Relaxed crystal structures

EuNiSi3 (I4mm), relaxed in r2SCAN:
{"group": "I4mm", "cell": {"a": 4.125, "c": 9.561}, "sites": [["Eu", "2a", 0, 0, 0], ["Ni", "2a", 0, 0, 0.6511], ["Si", "2a", 0, 0, 0.4119], ["Si", "4b", 0, 0.5, 0.2555]]}

YNiSi3 (Cmcm), relaxed in r2SCAN:
{"group": "Cmcm", "cell": {"a": 3.95, "b": 20.992, "c": 3.917}, "sites": [["Y", "4c", 0, 0.0822, 0.25], ["Ni", "4c", 0, 0.3606, 0.25], ["Si", "4c", 0, 0.4678, 0.25], ["Si", "4c", 0, 0.8062, 0.25], ["Si", "4c", 0, 0.6938, 0.25]]}

YPtSi3 (Cmmm), relaxed in r2SCAN:
{"group": "Cmmm", "cell": {"a": 4.1, "b": 21.445, "c": 4.092}, "sites": [["Y", "4i", 0, 0.1706, 0], ["Pt", "4j", 0, 0.3885, 0.5], ["Si", "4i", 0, 0.4458, 0], ["Si", "4j", 0, 0.0542, 0.5], ["Si", "4j", 0, 0.2783, 0.5]]}
